Relaxed point defects in InBiS3 (Pnma)

Each is one defect in a periodic cell, named by the atoms that it adds and removes. Nearby atoms may have rearranged, and its site needn't be the most stable one. Unless it was free, the lattice is the bulk crystal's, which may come from another functional.

One S vacancy (Bi12In12S35, charge +2), relaxed in r2SCAN+rVV10:
59
Lattice="9.5156 0 0 0 11.5787 0 0 0 12.3388" pbc="T T T"
Bi 6.879 0.95 0.093
Bi 2.84 2.954 0.196
Bi 2.837 10.55 0.171
Bi 2.139 6.769 0.271
S 5.261 6.756 1.297
S 8.919 10.677 1.337
S 8.935 2.836 1.354
S 5.227 2.877 1.375
S 9.108 6.765 1.37
S 5.222 10.63 1.371
S 2.367 0.954 2.023
S 2.397 4.793 2.068
S 2.395 8.729 2.076
In 4.797 4.951 3.036
In 4.802 8.557 3.034
In 0.02 0.952 3.109
In 0.025 4.726 3.136
In 0.031 8.794 3.137
In 4.594 0.973 3.198
S 7.055 0.972 4.011
S 7.136 4.841 4.064
S 7.149 8.662 4.054
S 0.688 6.736 4.703
S 0.541 2.845 4.839
S 4.238 2.973 4.808
S 4.257 10.538 4.804
S 0.529 10.659 4.837
S 4.263 6.76 4.865
Bi 6.745 10.614 5.848
Bi 6.701 2.905 5.879
Bi 6.735 6.753 5.969
Bi 2.105 4.835 6.369
Bi 2.257 8.686 6.43
Bi 2.127 0.977 6.541
S 9.028 4.922 7.38
S 9.054 8.588 7.368
S 5.268 4.83 7.532
S 5.227 8.665 7.525
S 5.215 0.961 7.552
S 9.118 0.963 7.656
S 2.397 6.74 8.287
S 2.383 2.912 8.375
S 2.397 10.602 8.384
In 9.434 3.108 9.03
In 9.429 10.393 9.02
In 9.505 6.766 9.184
In 4.892 2.935 9.265
In 4.748 6.744 9.33
In 4.907 10.574 9.267
S 7.172 6.754 10.211
S 7.296 2.761 10.332
S 7.294 10.74 10.344
S 4.368 0.966 10.987
S 0.496 4.818 10.954
S 4.388 4.772 10.995
S 0.496 8.695 10.964
S 4.379 8.738 10.997
Bi 7.504 4.789 12.088
Bi 7.482 8.691 12.099

One S vacancy (Bi12In12S35, charge -2), relaxed in r2SCAN+rVV10:
59
Lattice="9.5156 0 0 0 11.5787 0 0 0 12.3388" pbc="T T T"
Bi 2.062 3 0.218
Bi 2.766 6.782 0.175
Bi 1.914 10.572 0.231
S 5.361 2.803 1.128
S 5.386 10.642 1.177
S 5.275 6.748 1.274
S 9.123 2.907 1.379
S 9.04 6.769 1.437
S 8.993 10.591 1.467
S 2.412 0.965 2.049
S 2.444 4.783 2.116
S 2.45 8.709 2.145
In 4.94 0.955 2.794
In 4.939 4.702 2.787
In 4.923 8.766 2.836
In 0.09 4.91 3.28
In 0.103 8.608 3.302
In 0.204 0.948 3.414
S 7.135 4.776 4.03
S 7.182 0.948 4.086
S 7.129 8.689 4.075
S 4.304 2.886 4.691
S 4.243 6.721 4.686
S 4.309 10.623 4.714
S 0.633 2.952 4.835
S 0.668 6.744 4.895
S 0.643 10.551 4.867
Bi 6.691 2.836 5.985
Bi 6.604 6.726 5.968
Bi 6.681 10.602 6.054
Bi 2.683 4.832 6.287
Bi 2.734 8.711 6.341
Bi 2.669 0.945 6.485
S 8.902 0.953 7.43
S 8.821 4.858 7.383
S 8.839 8.71 7.395
S 5.213 0.958 7.481
S 5.16 4.829 7.519
S 5.206 8.604 7.485
S 2.344 2.934 8.239
S 2.323 6.75 8.183
S 2.43 10.589 8.313
In 9.373 2.958 8.916
In 9.343 6.779 8.913
In 9.376 10.585 8.982
In 4.646 6.676 9.36
In 4.504 2.521 9.907
S 7.138 6.739 10.233
S 6.983 10.705 10.239
S 7.199 2.875 10.261
In 4.213 11.144 10.45
S 0.566 0.913 10.908
S 0.542 4.84 10.874
S 0.41 8.731 10.856
S 4.182 8.531 10.986
S 4.097 4.878 11.067
Bi 7.475 8.739 12.038
Bi 7.685 0.969 12.116
Bi 7.706 4.831 12.101

One S vacancy (Bi12In12S35, charge -1, atomic moments summing to 0.7 μB), loosely relaxed in r2SCAN+rVV10:
59
Lattice="9.5156 0 0 0 11.5787 0 0 0 12.3388" pbc="T T T"
Bi 2.003 2.973 0.211
Bi 2.707 6.777 0.19
Bi 1.891 10.564 0.247
S 5.363 2.804 1.136
S 5.369 10.658 1.162
S 5.238 6.747 1.262
S 9.096 2.907 1.384
S 9.052 6.758 1.428
S 9.024 10.593 1.442
S 2.396 0.964 2.059
S 2.424 4.798 2.092
S 2.428 8.688 2.116
In 4.931 0.96 2.799
In 4.92 4.699 2.781
In 4.912 8.776 2.82
In 0.094 4.91 3.307
In 0.099 8.6 3.33
In 0.209 0.956 3.437
S 7.13 4.787 4.022
S 7.184 0.941 4.082
S 7.124 8.689 4.066
S 4.308 2.888 4.695
S 4.243 6.729 4.701
S 4.317 10.622 4.715
S 0.631 2.956 4.859
S 0.663 6.742 4.916
S 0.656 10.549 4.871
Bi 6.72 2.855 5.961
Bi 6.619 6.726 5.967
Bi 6.714 10.59 6.025
Bi 2.715 4.832 6.316
Bi 2.764 8.696 6.367
Bi 2.67 0.945 6.491
S 8.948 0.954 7.429
S 8.841 4.838 7.406
S 8.862 8.712 7.4
S 5.218 0.975 7.494
S 5.181 4.829 7.529
S 5.225 8.602 7.494
S 2.339 6.748 8.211
S 2.362 2.917 8.268
S 2.441 10.596 8.329
In 9.354 2.938 8.946
In 9.341 6.776 8.914
In 9.393 10.584 8.983
In 4.647 6.708 9.39
In 4.526 2.556 9.789
S 7.129 6.734 10.225
S 7.015 10.689 10.238
S 7.129 2.876 10.273
In 4.323 11.154 10.287
S 0.54 0.934 10.911
S 0.499 4.804 10.875
S 0.409 8.725 10.87
S 4.118 4.832 11.039
S 4.202 8.609 11.017
Bi 7.449 8.711 12.024
Bi 7.653 0.975 12.126
Bi 7.653 4.848 12.124

One Bi vacancy (Bi11In12S36, charge -3), relaxed in r2SCAN+rVV10:
59
Lattice="9.5156 0 0 0 11.5787 0 0 0 12.3388" pbc="T T T"
Bi 2.187 6.516 0.28
Bi 2.173 10.856 0.276
S 5.454 2.891 1.25
S 5.313 6.753 1.261
S 5.323 10.625 1.257
S 9.04 2.897 1.352
S 9.108 6.732 1.425
S 9.105 10.638 1.429
S 2.41 1.15 2.039
S 2.415 4.631 2.032
S 2.411 8.686 2.067
In 4.839 0.992 2.789
In 4.842 4.797 2.784
In 4.873 8.69 2.805
In 0.206 0.97 3.281
In 0.208 4.799 3.272
In 0.182 8.675 3.314
S 7.157 0.944 4.064
S 7.155 4.848 4.061
S 7.162 8.681 4.069
S 4.364 2.897 4.769
S 4.339 6.756 4.774
S 4.342 10.615 4.773
S 0.548 2.89 4.904
S 0.592 6.735 4.895
S 0.575 10.615 4.901
Bi 6.958 2.896 5.952
Bi 6.863 6.736 5.954
Bi 6.88 10.63 5.962
Bi 2.83 0.956 6.326
Bi 2.822 4.819 6.339
Bi 2.722 8.682 6.345
S 8.792 0.978 7.475
S 8.806 4.803 7.48
S 8.864 8.681 7.474
S 5.218 0.971 7.575
S 5.214 4.795 7.581
S 5.178 8.674 7.576
S 2.326 2.883 8.197
S 2.328 6.743 8.192
S 2.329 10.621 8.193
In 9.354 2.889 9.103
In 9.338 6.74 9.091
In 9.338 10.621 9.088
In 4.584 6.782 9.502
In 4.581 10.595 9.5
In 4.469 2.906 9.622
S 7.052 2.894 10.314
S 7.056 6.752 10.275
S 7.054 10.612 10.274
S 0.433 0.916 10.861
S 0.443 4.864 10.865
S 0.445 8.683 10.895
S 4.058 8.691 11.038
S 4.098 0.91 11.056
S 4.091 4.895 11.059
Bi 7.548 8.677 12.047
Bi 7.573 1.032 12.236
Bi 7.597 4.737 12.246

One Bi vacancy (Bi11In12S36, charge -2, atomic moments summing to 0.6 μB), loosely relaxed in r2SCAN+rVV10:
59
Lattice="9.5156 0 0 0 11.5787 0 0 0 12.3388" pbc="T T T"
Bi 2.396 6.546 0.299
Bi 2.338 10.806 0.305
S 5.175 6.708 1.298
S 5.192 10.658 1.291
S 5.672 2.893 1.401
S 9.092 6.745 1.378
S 9.095 10.623 1.38
S 8.608 2.898 1.518
S 2.371 1.211 1.985
S 2.382 4.562 1.977
S 2.39 8.682 2.097
In 4.756 0.997 2.917
In 4.756 4.783 2.925
In 4.842 8.694 2.852
In 0.171 0.896 3.223
In 0.173 4.89 3.213
In 0.102 8.674 3.276
S 7.156 0.867 4.068
S 7.148 4.911 4.064
S 7.115 8.683 4.087
S 0.44 2.894 4.835
S 4.355 2.89 4.796
S 4.301 6.757 4.8
S 4.306 10.615 4.805
S 0.594 6.757 4.871
S 0.579 10.595 4.874
Bi 7.379 2.883 5.862
Bi 6.816 6.729 5.995
Bi 6.857 10.622 6.008
Bi 2.853 0.959 6.352
Bi 2.835 4.822 6.367
Bi 2.627 8.684 6.354
S 8.823 0.983 7.469
S 8.84 4.805 7.469
S 8.91 8.687 7.46
S 5.206 0.941 7.608
S 5.199 4.831 7.609
S 5.145 8.678 7.568
S 2.339 2.886 8.219
S 2.328 6.738 8.214
S 2.326 10.629 8.211
In 9.395 2.894 9.123
In 9.395 6.749 9.091
In 9.394 10.612 9.094
In 4.6 6.76 9.466
In 4.592 10.613 9.472
In 4.502 2.889 9.572
S 7.048 2.907 10.241
S 7.088 6.811 10.215
S 7.08 10.56 10.215
S 0.424 0.943 10.869
S 0.443 4.843 10.873
S 0.485 8.686 10.896
S 4.084 8.685 11.023
S 4.187 0.927 11.093
S 4.176 4.87 11.079
Bi 7.502 0.944 12.051
Bi 7.542 4.859 12.064
Bi 7.642 8.683 12.085

One In vacancy (Bi12In11S36, charge -3), relaxed in r2SCAN+rVV10:
59
Lattice="9.5156 0 0 0 11.5787 0 0 0 12.3388" pbc="T T T"
Bi 1.785 2.902 0.015
Bi 1.885 6.721 0.23
Bi 1.881 10.656 0.218
S 8.975 2.9 1.347
S 5.357 2.889 1.396
S 5.3 6.749 1.37
S 8.983 6.778 1.382
S 5.296 10.612 1.374
S 8.983 10.594 1.384
S 2.339 1.026 2.052
S 2.345 4.765 2.056
S 2.361 8.674 2.151
In 0.007 0.94 3.12
In 4.761 0.972 3.056
In 0.011 4.848 3.121
In 4.77 4.829 3.053
In 0.005 8.688 3.118
In 4.767 8.678 3.058
S 7.148 8.691 4.031
S 7.159 1.031 4.125
S 7.163 4.759 4.121
S 0.526 2.89 4.848
S 4.184 2.903 4.758
S 0.513 6.774 4.823
S 4.252 6.755 4.784
S 0.515 10.593 4.828
S 4.249 10.622 4.781
Bi 7.569 6.701 5.949
Bi 7.571 10.658 5.951
Bi 7.693 2.886 6.176
Bi 2.869 8.681 6.337
Bi 2.755 1.037 6.491
Bi 2.752 4.747 6.491
S 9.002 0.864 7.474
S 5.261 0.962 7.526
S 5.259 4.832 7.528
S 8.998 4.932 7.467
S 5.253 8.682 7.543
S 8.972 8.687 7.569
S 2.399 6.768 8.276
S 2.403 10.595 8.271
S 2.328 2.894 8.353
In 0.001 6.733 9.223
In 0.003 10.637 9.232
In 4.756 2.903 9.293
In 4.745 6.733 9.298
In 4.752 10.623 9.284
S 7.232 2.891 10.135
S 7.134 6.787 10.234
S 7.133 10.597 10.24
S 0.522 8.684 10.933
S 0.492 0.859 11.027
S 4.28 0.961 11.018
S 4.298 4.828 11.026
S 0.458 4.922 11.028
S 4.291 8.687 11.014
Bi 6.836 1.045 12.005
Bi 6.925 4.759 11.985
Bi 6.734 8.693 12.167

One interstitial S atom (Bi12In12S37, charge -2), relaxed in r2SCAN+rVV10:
61
Lattice="9.5156 0 0 0 11.5787 0 0 0 12.3388" pbc="T T T"
Bi 1.99 2.766 0.129
Bi 2.787 6.729 0.446
Bi 1.72 10.246 0.356
S 0.313 8.002 1.01
S 5.524 10.757 1.168
S 9.068 2.866 1.303
S 5.46 2.953 1.301
S 5.332 6.733 1.26
S 8.901 10.916 1.436
S 2.459 0.956 2.033
S 8.126 6.104 1.974
S 2.482 4.731 2.136
S 2.82 8.726 2.407
In 5.241 8.863 2.716
In 4.943 1.014 2.804
In 5.024 4.799 2.944
In 0.186 1.016 3.282
In 0.203 4.816 3.316
In 0.291 8.647 3.424
S 7.177 1.028 4.153
S 7.24 8.631 4.16
S 7.147 4.693 4.357
S 0.669 2.912 4.847
S 4.315 2.873 4.82
S 4.366 6.695 4.816
S 0.648 10.649 4.845
S 4.39 10.692 4.764
S 0.713 6.713 4.914
Bi 6.814 10.62 5.966
Bi 6.775 6.68 6.116
Bi 6.74 2.853 6.157
Bi 2.85 8.696 6.235
Bi 2.71 0.99 6.344
Bi 2.762 4.872 6.288
S 8.945 1.043 7.347
S 8.802 8.646 7.266
S 8.885 4.828 7.407
S 5.119 0.906 7.618
S 5.166 4.827 7.636
S 5.191 8.701 7.573
S 2.309 10.578 8.146
S 2.348 2.927 8.212
S 2.346 6.814 8.167
In 9.257 10.63 8.776
In 9.365 6.772 8.951
In 9.387 2.958 9.056
In 4.568 2.874 9.508
In 4.568 6.798 9.482
In 4.451 10.726 9.542
S 7.044 2.873 10.053
S 6.994 10.767 10.087
S 7.087 6.812 10.195
S 0.353 8.936 10.524
S 0.442 1.051 10.827
S 0.434 4.954 10.912
S 4.125 4.866 11.035
S 4.041 1.05 11.119
S 4.156 8.739 11.065
Bi 7.51 8.837 11.876
Bi 7.512 1.08 12.058
Bi 7.512 4.793 12.139

One interstitial Bi atom (Bi13In12S36, charge +5), relaxed in r2SCAN+rVV10:
61
Lattice="9.5156 0 0 0 11.5787 0 0 0 12.3388" pbc="T T T"
Bi 1.961 3.005 0.037
Bi 1.759 10.637 0.087
S 5.457 2.984 1.091
S 5.43 6.549 1.087
S 9.081 6.717 1.293
S 9.091 2.944 1.382
S 9.003 10.557 1.458
S 5.251 10.639 1.573
S 2.44 4.826 1.963
S 2.443 8.562 2.015
S 2.427 0.996 2.086
In 5.285 8.33 2.69
In 5.36 1.303 2.834
In 4.841 4.799 2.899
In 0.022 1.055 3.089
In 0.069 8.536 3.106
In 0.183 4.893 3.184
Bi 3.077 10.562 3.527
S 7.2 4.789 4.005
S 7.258 8.713 4.182
S 7.316 0.819 4.263
S 4.368 2.875 4.615
S 4.359 6.844 4.629
S 0.763 10.616 4.744
S 0.577 2.912 4.833
S 0.621 6.753 4.843
S 4.51 11.29 5.81
Bi 6.762 2.908 5.874
Bi 6.742 6.64 5.871
Bi 7.094 10.385 6.295
Bi 1.839 1.103 6.434
Bi 2.197 4.889 6.416
Bi 2.706 8.72 6.611
S 9.056 4.836 7.392
S 9.102 8.802 7.361
S 5.297 0.746 7.451
S 8.945 0.955 7.489
S 5.118 4.801 7.519
S 5.261 8.602 7.609
S 2.315 2.94 8.314
S 2.341 6.779 8.349
S 2.388 10.667 8.36
In 9.346 6.837 8.905
In 9.404 2.949 9.084
In 9.507 10.601 9.157
In 4.617 3.044 9.417
In 4.736 6.698 9.436
In 4.618 10.506 9.519
S 7.118 2.928 10.141
S 7.127 10.565 10.1
S 7.207 6.654 10.205
S 0.416 8.659 10.931
S 0.384 0.936 10.975
S 4.349 0.993 10.965
S 0.503 4.783 10.961
S 4.112 4.849 11.065
S 4.311 8.612 11.118
Bi 6.969 0.976 11.905
Bi 7.305 8.625 11.952
Bi 7.457 4.772 12.25
Bi 2.091 6.665 12.33

One interstitial Bi atom (Bi13In12S36, charge +3), loosely relaxed in r2SCAN+rVV10:
61
Lattice="9.5156 0 0 0 11.5787 0 0 0 12.3388" pbc="T T T"
Bi 1.892 6.56 0.045
Bi 1.889 10.785 0.04
Bi 4.888 8.676 0.114
Bi 1.91 2.876 0.283
S 5.27 2.895 1.293
S 9.044 2.889 1.481
S 9.197 6.783 1.501
S 9.194 10.571 1.494
S 5.711 6.653 1.622
S 5.695 10.706 1.618
S 2.771 8.683 1.834
S 2.41 0.929 2.064
S 2.408 4.828 2.063
In 4.801 1.052 3.065
In 4.794 4.736 3.064
In 0.154 1.054 3.306
In 0.147 4.721 3.311
In 0.327 8.676 3.274
In 4.814 8.69 3.403
S 7.215 0.963 4.094
S 7.203 4.809 4.091
S 7.253 8.681 4.144
S 4.34 2.89 4.812
S 0.693 10.612 4.847
S 0.681 6.734 4.85
S 4.313 6.674 4.856
S 4.324 10.693 4.868
S 0.597 2.885 4.987
Bi 6.999 2.883 5.95
Bi 6.831 6.725 5.937
Bi 6.843 10.622 5.947
Bi 2.496 0.979 6.422
Bi 2.477 4.809 6.427
Bi 2.158 8.693 6.573
S 8.952 0.993 7.415
S 8.956 4.784 7.417
S 5.173 1.01 7.507
S 5.161 4.759 7.499
S 5.187 8.676 7.483
S 9.026 8.68 7.517
S 2.351 2.886 8.342
S 2.291 6.638 8.307
S 2.284 10.729 8.307
In 9.41 2.884 9.062
In 9.286 6.634 9.068
In 9.276 10.721 9.065
In 4.768 6.682 9.162
In 4.766 10.672 9.17
In 4.69 2.888 9.365
S 7.102 2.904 10.181
S 7.061 6.879 10.321
S 7.056 10.487 10.34
S 3.495 8.688 10.363
S 0.576 8.67 10.897
S 0.349 0.94 10.966
S 4.287 0.891 11.029
S 0.356 4.831 10.973
S 4.292 4.902 11.028
Bi 6.835 0.982 12.076
Bi 6.833 4.82 12.08
Bi 8.012 8.673 12.328

One interstitial Bi atom (Bi13In12S36, charge +4, atomic moments summing to 0.7 μB), loosely relaxed in r2SCAN+rVV10:
61
Lattice="9.5156 0 0 0 11.5787 0 0 0 12.3388" pbc="T T T"
Bi 1.855 6.546 0.03
Bi 1.862 10.79 0.029
Bi 1.957 2.878 0.277
Bi 4.795 8.656 0.261
S 5.251 2.888 1.288
S 9.064 2.888 1.458
S 9.175 6.789 1.479
S 9.175 10.565 1.472
S 5.782 6.709 1.65
S 5.74 10.634 1.627
S 2.737 8.672 1.901
S 2.407 0.916 2.057
S 2.406 4.838 2.055
In 4.774 1.061 3.065
In 4.767 4.725 3.057
In 0.148 1.061 3.282
In 0.143 4.719 3.289
In 0.232 8.675 3.271
In 4.736 8.703 3.524
S 7.196 0.938 4.04
S 7.187 4.84 4.036
S 7.209 8.682 4.16
S 4.322 2.895 4.818
S 0.658 6.738 4.837
S 0.656 10.611 4.835
S 4.307 6.635 4.872
S 4.322 10.744 4.892
S 0.569 2.886 4.979
Bi 6.993 2.887 5.879
Bi 6.84 6.722 5.943
Bi 6.874 10.627 5.956
Bi 2.478 0.981 6.466
Bi 2.46 4.813 6.464
Bi 2.055 8.695 6.545
S 8.969 0.995 7.405
S 8.969 4.789 7.4
S 5.178 1.034 7.503
S 5.166 4.735 7.498
S 5.232 8.681 7.477
S 9.009 8.683 7.513
S 2.307 6.678 8.328
S 2.308 10.689 8.33
S 2.353 2.89 8.373
In 9.408 2.892 9.039
In 9.309 6.622 9.06
In 4.807 6.668 9.14
In 9.311 10.734 9.061
In 4.813 10.687 9.152
In 4.703 2.882 9.378
S 7.124 2.902 10.191
S 7.092 6.856 10.299
S 7.096 10.509 10.316
S 3.589 8.684 10.401
S 0.59 8.668 10.872
S 0.364 0.946 10.973
S 4.317 0.874 11.036
S 0.357 4.822 10.98
S 4.316 4.916 11.033
Bi 6.887 0.985 12.063
Bi 6.872 4.816 12.07
Bi 7.991 8.676 12.261

One interstitial Bi atom (Bi13In12S36, charge +2, atomic moments summing to 0.7 μB), loosely relaxed in r2SCAN+rVV10:
61
Lattice="9.5156 0 0 0 11.5787 0 0 0 12.3388" pbc="T T T"
Bi 4.806 8.578 0.099
Bi 1.873 6.644 0.196
Bi 1.897 10.715 0.189
Bi 1.941 2.891 0.253
S 5.261 2.885 1.298
S 9.045 2.901 1.431
S 9.094 6.753 1.482
S 9.106 10.607 1.473
S 5.555 10.666 1.572
S 5.704 6.611 1.673
S 2.391 0.959 2.101
S 2.397 4.817 2.103
S 2.492 8.671 2.118
In 4.777 1.031 3.09
In 4.769 4.733 3.109
In 0.097 1.046 3.246
In 0.096 4.737 3.258
In 0.213 8.68 3.289
In 4.707 8.691 3.404
S 7.186 0.973 4.068
S 7.181 4.777 4.091
S 7.19 8.689 4.098
S 4.329 2.879 4.829
S 0.56 2.882 4.938
S 0.539 6.712 4.9
S 4.305 6.669 4.883
S 0.563 10.64 4.894
S 4.312 10.702 4.89
Bi 6.891 6.747 5.918
Bi 6.891 10.611 5.936
Bi 7.008 2.88 5.955
Bi 2.399 0.99 6.398
Bi 2.375 4.809 6.416
Bi 2.082 8.702 6.497
S 5.329 8.676 7.427
S 5.209 1.016 7.484
S 9.009 1.014 7.458
S 5.206 4.757 7.477
S 9.019 4.766 7.457
S 9.056 8.683 7.529
S 2.347 10.716 8.243
S 2.393 2.888 8.335
S 2.356 6.665 8.251
In 9.473 2.885 9.139
In 9.417 6.635 9.098
In 4.852 6.696 9.117
In 4.853 10.682 9.128
In 9.412 10.728 9.097
In 4.754 2.907 9.335
S 7.15 2.89 10.221
S 3.621 8.718 10.208
S 7.159 6.824 10.282
S 7.152 10.539 10.294
S 0.646 8.678 10.875
S 0.468 0.934 10.997
S 4.32 0.901 10.993
S 0.468 4.838 10.991
S 4.336 4.928 11.004
Bi 6.799 0.977 12.104
Bi 6.825 4.815 12.123
Bi 7.916 8.684 12.191

One interstitial In atom (Bi12In13S36, charge +3), relaxed in r2SCAN+rVV10:
61
Lattice="9.5156 0 0 0 11.5787 0 0 0 12.3388" pbc="T T T"
Bi 1.85 6.591 0.091
Bi 1.857 10.756 0.093
Bi 1.941 2.882 0.247
In 4.636 8.659 0.382
S 5.274 2.889 1.296
S 9.064 2.89 1.456
S 5.704 6.791 1.523
S 9.128 6.783 1.463
S 5.682 10.552 1.512
S 9.129 10.574 1.454
S 2.624 8.68 2.025
S 2.409 0.932 2.064
S 2.407 4.83 2.062
In 4.784 1.011 3.034
In 4.776 4.774 3.032
In 0.241 8.677 3.247
In 0.136 1.05 3.27
In 0.133 4.726 3.28
In 4.753 8.701 3.483
S 7.181 0.945 4.031
S 7.174 4.833 4.031
S 7.219 8.683 4.145
S 4.298 2.894 4.784
S 0.619 6.733 4.849
S 0.6 2.882 4.948
S 4.314 6.643 4.864
S 0.617 10.616 4.85
S 4.325 10.735 4.877
Bi 6.823 2.888 5.872
Bi 6.854 6.727 5.931
Bi 6.878 10.628 5.941
Bi 2.368 0.976 6.475
Bi 2.376 4.813 6.469
Bi 2.096 8.689 6.529
S 9.027 0.99 7.416
S 9.023 4.79 7.41
S 5.19 1.014 7.501
S 5.18 4.756 7.498
S 5.249 8.68 7.476
S 9.042 8.68 7.506
S 2.353 6.703 8.324
S 2.355 10.654 8.332
S 2.371 2.889 8.376
In 9.427 2.893 9.059
In 9.382 6.634 9.066
In 9.384 10.718 9.068
In 4.831 6.691 9.184
In 4.838 10.666 9.191
In 4.743 2.878 9.351
S 7.154 2.902 10.203
S 7.149 6.826 10.262
S 7.153 10.538 10.276
S 3.782 8.681 10.544
S 0.57 8.669 10.905
S 0.417 0.95 10.984
S 4.334 0.895 11.018
S 0.416 4.823 10.99
S 4.33 4.884 11.01
Bi 6.867 0.969 12.066
Bi 6.846 4.833 12.075
Bi 7.876 8.677 12.222

One interstitial In atom (Bi12In13S36, charge +1), loosely relaxed in r2SCAN+rVV10:
61
Lattice="9.5156 0 0 0 11.5787 0 0 0 12.3388" pbc="T T T"
In 5.019 8.697 0.02
Bi 1.899 6.655 0.14
Bi 1.897 10.714 0.146
Bi 1.803 2.888 0.205
S 5.342 2.903 1.296
S 8.987 2.897 1.451
S 9.118 6.768 1.477
S 9.123 10.589 1.488
S 5.483 6.662 1.558
S 5.466 10.72 1.572
S 2.372 4.801 2.045
S 2.608 8.679 1.961
S 2.38 0.988 2.051
In 4.786 1.072 3.074
In 4.769 4.742 3.063
In 4.859 8.691 3.241
In 0.13 0.985 3.26
In 0.118 4.795 3.259
In 0.343 8.682 3.285
S 7.216 0.946 4.109
S 7.196 4.82 4.095
S 7.262 8.699 4.117
S 4.322 2.902 4.79
S 0.537 2.89 4.94
S 0.656 6.722 4.87
S 4.334 6.744 4.867
S 0.701 10.636 4.867
S 4.331 10.628 4.887
Bi 6.912 6.747 5.93
Bi 7.382 2.878 5.956
Bi 6.872 10.604 5.972
Bi 2.58 0.967 6.391
Bi 2.601 4.83 6.399
Bi 2.57 8.703 6.459
S 9.004 8.692 7.44
S 5.227 0.996 7.504
S 9.015 1.005 7.47
S 5.221 4.789 7.497
S 8.992 4.788 7.472
S 5.228 8.679 7.505
S 2.36 6.681 8.248
S 2.409 2.894 8.302
S 2.353 10.698 8.25
In 9.376 6.745 9.04
In 9.477 2.897 9.144
In 9.355 10.628 9.054
In 4.79 6.656 9.23
In 4.768 10.69 9.23
In 4.745 2.893 9.344
S 7.133 2.9 10.227
S 7.132 6.837 10.286
S 7.101 10.544 10.296
S 3.631 8.656 10.438
S 0.667 8.698 10.762
S 0.425 0.925 10.937
S 0.437 4.852 10.937
S 4.291 0.925 11.033
S 4.314 4.865 11.04
Bi 6.807 0.975 12.126
Bi 6.835 4.825 12.125
Bi 7.909 8.673 12.196

One interstitial In atom (Bi12In13S36, charge +2, atomic moments summing to 0.7 μB), loosely relaxed in r2SCAN+rVV10:
61
Lattice="9.5156 0 0 0 11.5787 0 0 0 12.3388" pbc="T T T"
Bi 1.853 6.62 0.103
Bi 1.856 10.727 0.108
Bi 1.915 2.88 0.248
In 4.818 8.671 0.232
S 5.293 2.891 1.301
S 9.038 2.892 1.447
S 9.114 6.763 1.479
S 9.116 10.586 1.482
S 5.62 6.719 1.56
S 5.596 10.639 1.557
S 2.658 8.672 1.952
S 2.401 0.941 2.063
S 2.401 4.824 2.057
In 4.786 1.015 3.066
In 4.777 4.776 3.059
In 0.29 8.675 3.221
In 0.127 1.043 3.255
In 0.124 4.736 3.26
In 4.786 8.702 3.411
S 7.2 0.96 4.089
S 7.188 4.817 4.078
S 7.239 8.687 4.138
S 4.326 2.895 4.801
S 0.647 6.735 4.841
S 0.655 10.613 4.841
S 0.624 2.886 4.932
S 4.31 6.68 4.873
S 4.315 10.695 4.894
Bi 6.887 2.891 5.929
Bi 6.842 6.745 5.936
Bi 6.85 10.616 5.956
Bi 2.368 0.973 6.444
Bi 2.393 4.812 6.442
Bi 2.127 8.691 6.512
S 9.027 0.989 7.431
S 9.019 4.785 7.425
S 5.199 1.003 7.509
S 5.187 4.768 7.501
S 5.249 8.674 7.489
S 9.05 8.68 7.496
S 2.354 6.687 8.302
S 2.35 10.672 8.31
S 2.378 2.888 8.354
In 9.437 2.89 9.095
In 9.387 6.649 9.077
In 9.383 10.699 9.087
In 4.821 6.698 9.198
In 4.817 10.651 9.201
In 4.737 2.882 9.348
S 7.136 2.898 10.207
S 7.144 6.829 10.28
S 7.133 10.538 10.293
S 3.694 8.672 10.5
S 0.603 8.674 10.85
S 0.416 0.946 10.975
S 4.304 0.898 11.018
S 0.422 4.82 10.972
S 4.313 4.884 11.016
Bi 6.811 0.979 12.101
Bi 6.816 4.821 12.104
Bi 7.838 8.675 12.211

S in place of one Bi atom (Bi11In12S37, charge +1), loosely relaxed in r2SCAN+rVV10:
60
Lattice="9.5156 0 0 0 11.5787 0 0 0 12.3388" pbc="T T T"
Bi 1.887 6.743 0.091
Bi 1.88 10.632 0.089
S 1.626 2.894 0.874
S 5.293 6.685 1.297
S 5.32 10.667 1.298
S 5.915 2.888 1.431
S 9.11 2.888 1.4
S 9.064 6.708 1.482
S 9.059 10.657 1.467
S 2.4 1.223 1.92
S 2.399 4.549 1.908
S 2.428 8.691 2.01
In 5.071 0.975 2.922
In 5.077 4.803 2.929
In 4.886 8.681 2.853
In 0.204 8.677 3.272
In 0.178 0.903 3.394
In 0.18 4.883 3.397
S 7.196 8.684 4.092
S 7.265 0.96 4.203
S 7.265 4.848 4.209
S 4.402 2.903 4.653
S 4.343 6.758 4.745
S 4.344 10.63 4.735
S 0.733 2.893 4.833
S 0.759 6.784 4.892
S 0.747 10.578 4.891
Bi 6.776 6.781 6.004
Bi 6.793 10.601 5.996
Bi 6.89 2.901 6.124
Bi 2.754 0.945 6.329
Bi 2.75 4.837 6.328
Bi 2.631 8.682 6.4
S 8.9 1.06 7.373
S 8.906 4.735 7.378
S 5.213 0.955 7.542
S 5.21 4.823 7.545
S 9.001 8.684 7.508
S 5.147 8.686 7.577
S 2.404 2.891 8.207
S 2.354 6.707 8.233
S 2.352 10.659 8.237
In 9.342 6.623 8.965
In 9.334 10.75 8.952
In 9.497 2.901 9.097
In 4.577 2.892 9.481
In 4.572 6.812 9.5
In 4.574 10.554 9.502
S 7.093 2.9 10.099
S 7.063 6.903 10.187
S 7.063 10.464 10.191
S 0.368 0.868 10.833
S 0.376 4.918 10.843
S 0.456 8.67 11.038
S 4.31 0.96 11.091
S 4.303 4.826 11.09
S 4.017 8.682 11.102
Bi 7.01 0.915 11.919
Bi 6.992 4.878 11.92
Bi 7.534 8.684 12.2
